Relaxed structures from a DFT study of S on O's site in HfZrO4 (P-1)

They can include metastable forms and reference structures, such as a clean host or a free molecule. Learned potentials proposed many of the starting structures, and made any amorphous part.

A periodic cell (Hf12O47SZr12, charge +5, atomic moments summing to 0.8 μB), relaxed in DD-RSH-CAM:
72
Lattice="-6.0065 5.1987 -5.2178 -6.0416 -5.2094 -5.2139 -3.3502 0.0228 10.493" pbc="T T T"
O -8.621 -0.826 -7.169
Zr -10.404 -0.021 -6.645
O -9.067 1.811 -6.474
Hf -7.495 -2.412 -6.358
O -11.026 -1.346 -5.275
O -6.398 -3.931 -5.179
O -11.235 1.26 -5.099
O -6.158 1.288 -5.068
O -8.117 3.461 -4.593
O -8.207 -1.695 -4.509
Hf -5.035 -2.732 -4.275
Hf -9.841 -2.859 -4.082
Hf -9.86 2.476 -4.067
Zr -7.029 -0.199 -3.704
Zr -12.068 -0.232 -3.634
O -8.668 0.958 -3.451
O -5.456 -1.332 -2.757
S -3.123 -2.573 -2.659
O -10.51 -1.358 -2.703
O -5.309 3.835 -2.687
O -5.657 -3.955 -2.608
O -5.839 1.352 -2.458
O -10.947 1.365 -2.408
O -2.731 -1.248 -1.983
O -7.706 -0.917 -1.858
O -7.677 4.213 -1.887
O -12.816 -0.923 -1.792
Zr -9.378 0.208 -1.504
Zr -4.391 0.281 -1.494
Zr -14.465 0.245 -1.45
Hf -6.482 -2.373 -1.082
Hf -6.559 2.767 -1.029
O -3.08 1.659 -0.78
O -8.05 -3.591 -0.721
O -8.208 1.671 -0.691
O -9.984 -1.292 -0.097
O -4.888 -1.289 -0.138
O -10.504 1.26 0.231
O -5.383 1.256 0.157
O -7.204 -1.682 0.736
O -12.32 -1.633 0.825
O -7.304 3.546 0.799
Hf -8.835 -2.824 1.093
Hf -8.91 2.38 1.162
Zr -10.939 -0.317 1.525
Zr -0.93 -0.263 1.521
Zr -6.025 -0.219 1.562
O -7.694 0.903 1.915
O -2.563 0.907 1.854
O -7.674 -4.195 1.991
O -9.565 -1.397 2.513
O -4.46 -1.356 2.514
O -9.624 3.885 2.617
O -10.091 -3.883 2.757
O -9.952 1.32 2.823
O -4.879 1.343 2.768
O -6.762 -0.988 3.487
Zr -3.319 0.213 3.714
Zr -8.369 0.218 3.77
Hf -5.548 2.841 4.144
Hf -5.565 -2.451 4.214
Hf -10.377 2.77 4.307
O -7.203 1.71 4.544
O -7.238 -3.599 4.781
O -9.263 -1.263 5.112
O -4.096 -1.278 5.152
O -9.032 3.958 5.225
O -4.363 1.309 5.347
O -6.355 -1.71 6.238
Hf -7.909 2.405 6.406
Zr -5.026 -0.057 6.725
O -6.79 0.904 7.169

A periodic cell (Hf12O47SZr12, charge +4), relaxed in DD-RSH-CAM:
72
Lattice="-6.0065 5.1987 -5.2178 -6.0416 -5.2094 -5.2139 -3.3502 0.0228 10.493" pbc="T T T"
O -8.616 -0.821 -7.168
Zr -10.391 0.035 -6.621
Hf -7.482 -2.414 -6.351
O -9.088 1.797 -6.304
O -11.019 -1.33 -5.278
O -6.376 -3.916 -5.157
O -11.296 1.252 -5.068
O -6.161 1.297 -5.068
O -8.109 3.482 -4.578
O -8.215 -1.681 -4.518
Hf -4.986 -2.701 -4.239
Hf -9.84 -2.86 -4.087
Hf -9.841 2.465 -4.124
Zr -7.025 -0.19 -3.718
Zr -12.072 -0.233 -3.625
O -8.67 0.96 -3.44
O -5.476 -1.304 -2.764
O -10.511 -1.361 -2.701
O -5.292 3.868 -2.696
O -5.664 -3.923 -2.574
O -5.84 1.375 -2.463
O -10.952 1.354 -2.398
O -2.786 -1.208 -1.977
O -7.72 -0.917 -1.867
O -7.665 4.228 -1.883
O -12.824 -0.939 -1.79
Zr -9.377 0.22 -1.502
Zr -4.384 0.278 -1.511
Zr -14.477 0.235 -1.433
Hf -6.493 -2.372 -1.097
Hf -6.547 2.785 -1.033
O -3.073 1.659 -0.777
O -8.066 -3.592 -0.728
O -8.196 1.676 -0.692
O -9.986 -1.292 -0.097
O -4.923 -1.281 -0.149
O -10.489 1.262 0.249
O -5.376 1.264 0.154
O -7.223 -1.686 0.725
O -12.322 -1.624 0.82
O -7.301 3.548 0.798
Hf -8.84 -2.842 1.094
Hf -8.898 2.369 1.175
Zr -10.932 -0.321 1.539
Zr -0.92 -0.257 1.508
Zr -6.018 -0.236 1.546
O -7.664 0.905 1.912
O -2.561 0.915 1.851
O -7.681 -4.202 1.997
O -9.569 -1.429 2.513
O -4.441 -1.36 2.483
S -12.35 2.607 2.585
O -9.637 3.859 2.597
O -10.098 -3.91 2.771
O -9.884 1.256 2.845
O -4.875 1.339 2.769
O -6.772 -1.028 3.441
Zr -3.322 0.204 3.707
Zr -8.347 0.215 3.787
Hf -5.574 -2.451 4.212
Hf -5.542 2.841 4.151
Hf -10.45 2.736 4.254
O -7.176 1.688 4.56
O -7.232 -3.624 4.788
O -9.256 -1.26 5.112
O -4.099 -1.282 5.141
O -9.06 3.949 5.198
O -4.37 1.297 5.357
O -6.414 -1.668 6.157
Hf -7.931 2.424 6.398
Zr -5.055 -0.082 6.727
O -6.796 0.934 7.164

A periodic cell (Hf12O47SZr12, charge +3, atomic moments summing to 0.8 μB), relaxed in DD-RSH-CAM:
72
Lattice="-6.0065 5.1987 -5.2178 -6.0416 -5.2094 -5.2139 -3.3502 0.0228 10.493" pbc="T T T"
O -8.519 -0.8 -7.146
Zr -10.288 0.134 -6.594
Hf -7.415 -2.402 -6.308
Hf -7.429 2.819 -6.297
O -9.084 1.671 -6.021
O -10.932 -1.276 -5.273
O -6.305 -3.883 -5.138
O -6.244 1.247 -5.073
O -11.385 1.263 -5.047
O -8.157 -1.683 -4.467
O -8.157 3.487 -4.435
Hf -4.852 -2.605 -4.175
Hf -9.822 -2.822 -4.095
Hf -4.806 2.323 -4.085
Hf -9.844 2.409 -4.1
Zr -7.011 -0.19 -3.667
Zr -12.048 -0.205 -3.604
O -8.666 0.934 -3.349
O -10.488 -1.355 -2.665
O -5.414 -1.281 -2.716
O -5.31 3.863 -2.712
O -5.543 -3.836 -2.543
O -5.841 1.372 -2.458
O -10.949 1.365 -2.388
O -12.824 -0.959 -1.771
O -7.694 -0.912 -1.799
O -2.56 -0.873 -1.809
O -7.623 4.31 -1.832
Zr -14.595 0.163 -1.49
Zr -4.253 0.246 -1.484
Zr -9.346 0.253 -1.459
Hf -6.464 -2.363 -1.048
Hf -6.468 2.828 -1.048
O -3.065 1.768 -0.781
O -8.126 -3.514 -0.73
O -8.122 1.733 -0.722
O -4.922 -1.275 -0.105
O -10.054 -1.27 -0.032
O -10.368 1.318 0.216
O -5.339 1.276 0.169
S -13.012 0.053 0.586
O -7.23 -1.695 0.794
O -7.205 3.549 0.802
O -12.497 -1.483 0.873
Hf -8.885 -2.861 1.124
Hf -8.851 2.457 1.142
Zr -0.913 -0.233 1.504
Zr -6.029 -0.222 1.555
Zr -10.758 -0.174 1.662
O -2.563 0.931 1.849
O -7.742 -4.287 1.942
O -7.724 0.921 1.918
O -4.464 -1.341 2.526
O -9.606 3.878 2.538
O -9.461 -1.397 2.595
O -10.108 -3.851 2.765
O -10.001 1.366 2.822
O -4.883 1.365 2.77
O -6.743 -0.909 3.499
Zr -3.31 0.231 3.729
Zr -8.366 0.283 3.823
Hf -5.5 2.794 4.124
Hf -5.52 -2.356 4.208
O -7.219 -3.533 4.605
O -7.21 1.753 4.578
O -9.244 3.88 5.149
O -9.175 -1.241 5.178
O -4.036 -1.229 5.153
O -4.456 1.331 5.381
O -6.358 -1.782 6.143
Zr -5.177 -0.176 6.798
O -6.869 0.967 7.111

A periodic cell (Hf12O47SZr12, charge +2), relaxed in DD-RSH-CAM:
72
Lattice="-6.0065 5.1987 -5.2178 -6.0416 -5.2094 -5.2139 -3.3502 0.0228 10.493" pbc="T T T"
O -8.564 -0.786 -7.143
Zr -10.32 0.153 -6.597
Hf -7.425 -2.39 -6.315
Hf -7.412 2.78 -6.289
O -9.098 1.684 -6.012
O -10.957 -1.268 -5.273
O -6.333 -3.85 -5.138
O -6.233 1.277 -5.086
O -11.386 1.266 -5.026
O -8.16 -1.652 -4.464
O -8.152 3.494 -4.431
Hf -9.823 -2.804 -4.077
Hf -4.883 -2.571 -4.113
Hf -9.845 2.416 -4.103
Zr -6.991 -0.138 -3.68
Zr -12.064 -0.224 -3.6
O -8.66 0.949 -3.357
O -10.489 -1.333 -2.665
O -5.414 -1.241 -2.695
O -5.271 3.93 -2.739
O -5.637 -3.778 -2.474
O -5.811 1.417 -2.452
O -10.944 1.39 -2.397
O -12.826 -0.954 -1.766
O -7.688 -0.894 -1.807
O -2.55 -0.888 -1.788
O -7.611 4.31 -1.836
Zr -14.608 0.104 -1.488
Zr -9.355 0.241 -1.474
Zr -4.247 0.251 -1.476
Hf -6.483 -2.344 -1.03
Hf -6.477 2.827 -1.045
O -3.081 1.793 -0.788
O -8.116 -3.51 -0.719
O -8.127 1.724 -0.723
O -9.983 -1.291 -0.061
O -4.928 -1.262 -0.086
O -10.393 1.281 0.185
O -5.338 1.29 0.184
S -13.096 0.531 0.56
O -7.234 -1.697 0.824
O -7.231 3.53 0.816
O -12.246 -1.846 0.926
Hf -8.897 -2.875 1.139
Hf -8.88 2.4 1.145
Zr -0.9 -0.225 1.497
Zr -10.897 -0.297 1.555
Zr -6.03 -0.206 1.571
O -2.561 0.945 1.848
O -7.724 0.912 1.909
O -7.742 -4.291 1.957
O -4.447 -1.321 2.538
O -9.516 -1.422 2.58
O -9.602 3.841 2.552
O -10.115 -3.883 2.773
O -10.049 1.322 2.786
O -4.878 1.367 2.786
O -6.761 -0.925 3.486
Zr -3.302 0.253 3.73
Zr -8.44 0.269 3.789
Hf -5.474 -2.306 4.184
Hf -5.55 2.804 4.207
O -7.248 1.725 4.519
O -7.206 -3.514 4.591
O -4.015 -1.258 5.154
O -9.194 -1.221 5.169
O -9.236 3.887 5.153
O -4.411 1.259 5.377
O -6.368 -1.767 6.117
Hf -8.005 2.407 6.389
Zr -5.182 -0.198 6.809
O -6.903 0.86 7.101

A periodic cell (Hf12O47SZr12, charge +1, atomic moments summing to 0.8 μB), relaxed in DD-RSH-CAM:
72
Lattice="-6.0065 5.1987 -5.2178 -6.0416 -5.2094 -5.2139 -3.3502 0.0228 10.493" pbc="T T T"
O -8.541 -0.815 -7.098
Zr -10.299 0.17 -6.631
Hf -7.42 -2.394 -6.322
Hf -7.383 2.806 -6.295
O -9.084 1.696 -6.031
O -10.942 -1.262 -5.29
O -6.379 -3.848 -5.108
O -6.221 1.302 -5.083
O -11.373 1.264 -5.036
O -8.148 -1.674 -4.442
O -8.142 3.497 -4.434
Hf -4.877 -2.573 -4.17
Hf -9.814 -2.811 -4.087
Hf -9.841 2.415 -4.115
Zr -6.98 -0.143 -3.682
Zr -12.053 -0.226 -3.614
O -8.657 0.945 -3.367
O -10.48 -1.343 -2.676
O -5.407 -1.252 -2.71
O -5.302 3.869 -2.706
O -5.715 -3.783 -2.455
O -5.81 1.394 -2.455
O -10.951 1.375 -2.411
O -7.683 -0.886 -1.803
O -2.545 -0.891 -1.796
O -7.619 4.305 -1.826
O -12.783 -0.916 -1.722
Zr -9.36 0.246 -1.476
Zr -4.246 0.239 -1.491
Zr -14.514 0.194 -1.412
Hf -6.491 -2.356 -1.045
Hf -6.464 2.824 -1.046
O -3.084 1.786 -0.799
O -8.132 -3.509 -0.73
O -8.136 1.728 -0.738
O -9.969 -1.293 -0.067
O -4.925 -1.266 -0.103
O -10.42 1.258 0.174
O -5.342 1.29 0.175
O -7.222 -1.717 0.84
O -7.218 3.511 0.826
O -12.173 -1.932 0.939
S -13.153 0.476 0.974
Hf -8.891 -2.883 1.144
Hf -8.9 2.412 1.13
Zr -0.892 -0.212 1.507
Zr -10.904 -0.312 1.555
Zr -6.035 -0.199 1.566
O -2.578 0.924 1.845
O -7.745 -4.331 1.92
O -7.739 0.914 1.883
O -4.466 -1.342 2.523
O -9.501 -1.417 2.577
O -9.589 3.84 2.553
O -10.089 -3.879 2.784
O -10.052 1.33 2.78
O -4.876 1.366 2.778
O -6.724 -0.823 3.492
Zr -3.318 0.223 3.73
Zr -8.442 0.282 3.772
Hf -5.564 -2.342 4.185
Hf -5.535 2.799 4.207
O -7.379 -3.311 4.398
O -7.258 1.757 4.496
O -4.026 -1.289 5.149
O -9.213 -1.193 5.155
O -9.211 3.922 5.157
O -4.398 1.237 5.37
O -6.37 -1.742 6.096
Hf -7.98 2.398 6.386
Zr -5.147 -0.212 6.808
O -6.899 0.844 7.089

A periodic cell (Hf12O47SZr12), relaxed in DD-RSH-CAM:
72
Lattice="-6.0065 5.1987 -5.2178 -6.0416 -5.2094 -5.2139 -3.3502 0.0228 10.493" pbc="T T T"
O -8.497 -0.854 -7.04
Zr -10.261 0.176 -6.663
Hf -7.4 -2.406 -6.32
Hf -7.354 2.825 -6.289
O -9.058 1.703 -6.012
O -10.932 -1.286 -5.296
O -6.353 -3.848 -5.101
O -6.21 1.323 -5.078
O -11.361 1.258 -5.037
O -8.138 -1.698 -4.425
O -8.12 3.509 -4.434
Hf -9.808 -2.824 -4.093
Hf -9.823 2.413 -4.124
Zr -6.966 -0.158 -3.682
Zr -12.041 -0.231 -3.633
O -8.645 0.937 -3.373
O -10.473 -1.352 -2.684
O -5.393 -1.289 -2.731
O -5.366 3.774 -2.66
O -5.828 -3.81 -2.414
O -5.815 1.339 -2.449
O -10.945 1.369 -2.436
O -7.675 -0.889 -1.798
O -2.54 -0.91 -1.821
O -7.636 4.297 -1.802
O -12.732 -0.84 -1.68
Zr -9.367 0.242 -1.484
Zr -4.24 0.22 -1.505
Zr -14.46 0.267 -1.392
Hf -6.495 -2.38 -1.055
Hf -6.458 2.805 -1.047
O -3.061 1.744 -0.789
O -8.156 -3.503 -0.731
O -8.148 1.72 -0.748
O -9.962 -1.3 -0.072
O -4.92 -1.277 -0.119
O -10.443 1.249 0.158
O -5.338 1.273 0.164
O -7.207 3.483 0.84
O -12.165 -1.938 0.924
O -7.208 -1.748 0.859
Hf -8.89 -2.888 1.149
Hf -8.918 2.411 1.116
S -13.158 0.523 1.34
Zr -0.85 -0.199 1.545
Zr -10.925 -0.317 1.552
Zr -6.036 -0.203 1.555
O -2.577 0.905 1.844
O -7.772 -4.389 1.87
O -7.75 0.903 1.853
O -4.476 -1.35 2.508
O -9.58 3.838 2.549
O -9.491 -1.415 2.57
O -10.084 -3.88 2.78
O -10.042 1.34 2.779
O -4.879 1.37 2.765
O -6.703 -0.763 3.484
Zr -3.325 0.212 3.725
Zr -8.444 0.29 3.757
Hf -5.621 -2.358 4.154
Hf -5.532 2.807 4.199
O -7.45 -3.214 4.271
O -7.278 1.801 4.467
O -4.027 -1.297 5.14
O -9.224 -1.167 5.14
O -9.168 3.966 5.171
O -4.409 1.235 5.366
O -6.366 -1.716 6.04
Hf -8.189 -2.556 6.274
Hf -7.976 2.407 6.387
Zr -5.125 -0.221 6.797
O -6.887 0.845 7.075

A periodic cell (Hf12O47SZr12, charge -1, atomic moments summing to 0.7 μB), relaxed in DD-RSH-CAM:
72
Lattice="-6.0065 5.1987 -5.2178 -6.0416 -5.2094 -5.2139 -3.3502 0.0228 10.493" pbc="T T T"
O -8.584 -0.979 -7.124
Zr -10.25 0.212 -6.729
Hf -7.415 -2.41 -6.337
Hf -7.422 2.754 -6.308
O -8.903 1.483 -5.671
O -10.968 -1.305 -5.285
O -6.321 -3.917 -5.137
O -11.402 1.299 -5.074
O -6.17 1.279 -5.033
O -8.16 -1.678 -4.436
O -8.142 3.507 -4.444
Hf -9.829 -2.819 -4.092
Hf -9.815 2.354 -4.08
Zr -12.053 -0.224 -3.664
Zr -6.985 -0.164 -3.683
O -8.598 0.989 -3.203
O -5.419 -1.281 -2.772
O -10.499 -1.342 -2.691
O -5.36 3.829 -2.726
O -5.851 -3.832 -2.531
O -10.954 1.352 -2.433
O -5.813 1.365 -2.432
O -12.819 -0.922 -1.794
O -7.689 -0.921 -1.812
O -2.54 -0.853 -1.792
O -7.652 4.282 -1.819
Zr -14.529 0.213 -1.468
Zr -4.238 0.248 -1.495
Zr -9.356 0.235 -1.436
Hf -6.477 -2.394 -1.097
Hf -6.464 2.827 -1.048
O -8.163 -3.526 -0.754
O -8.114 1.695 -0.68
O -3.038 1.719 -0.724
O -10.037 -1.339 -0.091
O -4.903 -1.307 -0.141
O -10.4 1.223 0.162
O -5.325 1.262 0.156
O -7.251 -1.703 0.732
O -12.39 -1.654 0.773
O -7.246 3.525 0.818
Hf -8.916 -2.85 1.108
Hf -8.892 2.365 1.164
Zr -6.016 -0.258 1.499
Zr -0.895 -0.228 1.51
Zr -11.085 -0.307 1.569
O -7.737 -4.283 1.895
O -7.632 0.919 1.874
O -2.591 0.914 1.854
S -12.297 1.751 2.228
O -9.565 -1.385 2.506
O -4.456 -1.337 2.522
O -9.605 3.859 2.506
O -10.066 -3.848 2.776
O -4.885 1.362 2.775
O -9.81 1.323 2.87
O -6.809 -1.027 3.27
Zr -3.341 0.209 3.725
Zr -8.372 0.224 3.779
Hf -5.616 -2.358 4.178
Hf -5.561 2.833 4.158
O -7.293 -3.512 4.55
O -7.194 1.68 4.532
O -4.068 -1.328 5.132
O -9.253 -1.241 5.097
O -9.168 3.947 5.137
O -4.435 1.248 5.391
O -6.569 -1.336 5.792
Hf -8.216 -2.665 6.259
Hf -8.027 2.415 6.381
Zr -5.188 -0.221 6.777
O -6.809 1.037 7.186

A periodic cell (Hf12O47SZr12, charge -2), relaxed in DD-RSH-CAM:
72
Lattice="-6.0065 5.1987 -5.2178 -6.0416 -5.2094 -5.2139 -3.3502 0.0228 10.493" pbc="T T T"
O -8.614 -0.96 -7.135
Zr -10.268 0.234 -6.799
Hf -7.41 -2.4 -6.347
Hf -7.42 2.762 -6.299
O -8.927 1.498 -5.683
O -10.973 -1.274 -5.295
O -6.384 -3.905 -5.179
O -11.398 1.314 -5.068
O -6.184 1.252 -5.036
O -8.166 -1.676 -4.443
O -8.119 3.504 -4.432
Hf -9.823 -2.818 -4.101
Hf -9.791 2.356 -4.077
Zr -12.051 -0.213 -3.668
Zr -6.963 -0.198 -3.681
O -8.596 0.961 -3.216
O -5.416 -1.31 -2.762
O -10.5 -1.345 -2.7
O -5.36 3.786 -2.691
O -5.915 -3.823 -2.478
O -5.824 1.345 -2.433
O -10.943 1.355 -2.438
O -12.807 -0.916 -1.779
O -7.693 -0.925 -1.803
O -2.518 -0.818 -1.766
O -7.64 4.287 -1.809
Zr -4.238 0.243 -1.496
Zr -14.517 0.212 -1.437
Zr -9.361 0.231 -1.437
Hf -6.473 -2.382 -1.074
Hf -6.46 2.827 -1.044
O -8.168 -3.513 -0.738
O -8.123 1.699 -0.687
O -3.062 1.749 -0.748
O -10.053 -1.333 -0.098
O -4.897 -1.29 -0.124
O -10.413 1.238 0.155
O -5.331 1.272 0.153
O -12.389 -1.721 0.769
O -7.257 -1.697 0.756
O -7.239 3.52 0.831
Hf -8.933 -2.846 1.117
Hf -8.897 2.368 1.167
Zr -6.012 -0.249 1.507
Zr -0.815 -0.206 1.505
Zr -11.157 -0.279 1.555
O -2.581 0.925 1.849
O -7.74 -4.284 1.897
O -7.635 0.916 1.861
S -12.253 1.809 2.265
O -9.595 -1.374 2.503
O -4.449 -1.334 2.532
O -9.586 3.87 2.515
O -10.067 -3.838 2.764
O -4.886 1.357 2.768
O -9.802 1.336 2.867
O -6.801 -1.006 3.277
Zr -3.316 0.214 3.714
Zr -8.398 0.205 3.774
Hf -5.602 -2.343 4.182
Hf -5.566 2.817 4.16
O -7.288 -3.47 4.497
O -7.208 1.658 4.518
O -9.25 -1.26 5.102
O -4.04 -1.319 5.139
O -9.147 3.897 5.131
O -4.438 1.245 5.384
O -6.539 -1.358 5.799
Hf -8.187 -2.765 6.267
Hf -8.036 2.394 6.372
Zr -5.175 -0.23 6.784
O -6.83 1 7.172
